Relaxed structures from a DFT study of the gas-phase reaction Hf(CH3O)3Cp + cyclo[NHSiH2NHSiH2] → Hf(cyclo[NSiH2NHSiH2])(CH3O)2Cp + CH3OH; second reactant: a molecular model of a silazane ring of two Si, surface modeled: silicon nitride

They can include metastable forms and fragments. Learned potentials proposed many of the starting structures.

A free molecule (7 C, 16 H, 1 Hf, 2 N, 2 O and 2 Si atoms, singlet), relaxed in ωB97X-D3(BJ):
30
pbc="F F F"
Hf -0.174 0.492 0.041
C 1.475 1.946 2.49
H 1.771 3 2.343
H 2.371 1.377 2.796
H 0.745 1.907 3.321
O 0.934 1.418 1.321
C -0.633 2.318 -2.656
H -1.735 2.295 -2.757
H -0.318 3.376 -2.613
H -0.198 1.869 -3.566
O -0.216 1.633 -1.519
C -2.493 0.966 0.864
H -2.781 2.012 0.979
C -1.881 0.153 1.857
H -1.61 0.469 2.865
C -1.656 -1.126 1.297
H -1.18 -1.972 1.792
C -2.135 -1.109 -0.042
H -2.107 -1.945 -0.743
C -2.659 0.179 -0.304
H -3.088 0.517 -1.248
N 1.02 -1.106 -0.457
Si 0.851 -2.76 -0.919
H 0.193 -2.992 -2.238
H 0.113 -3.61 0.061
N 2.574 -2.927 -0.902
H 3.214 -3.671 -1.109
Si 2.747 -1.263 -0.437
H 3.48 -0.406 -1.41
H 3.378 -1.038 0.894
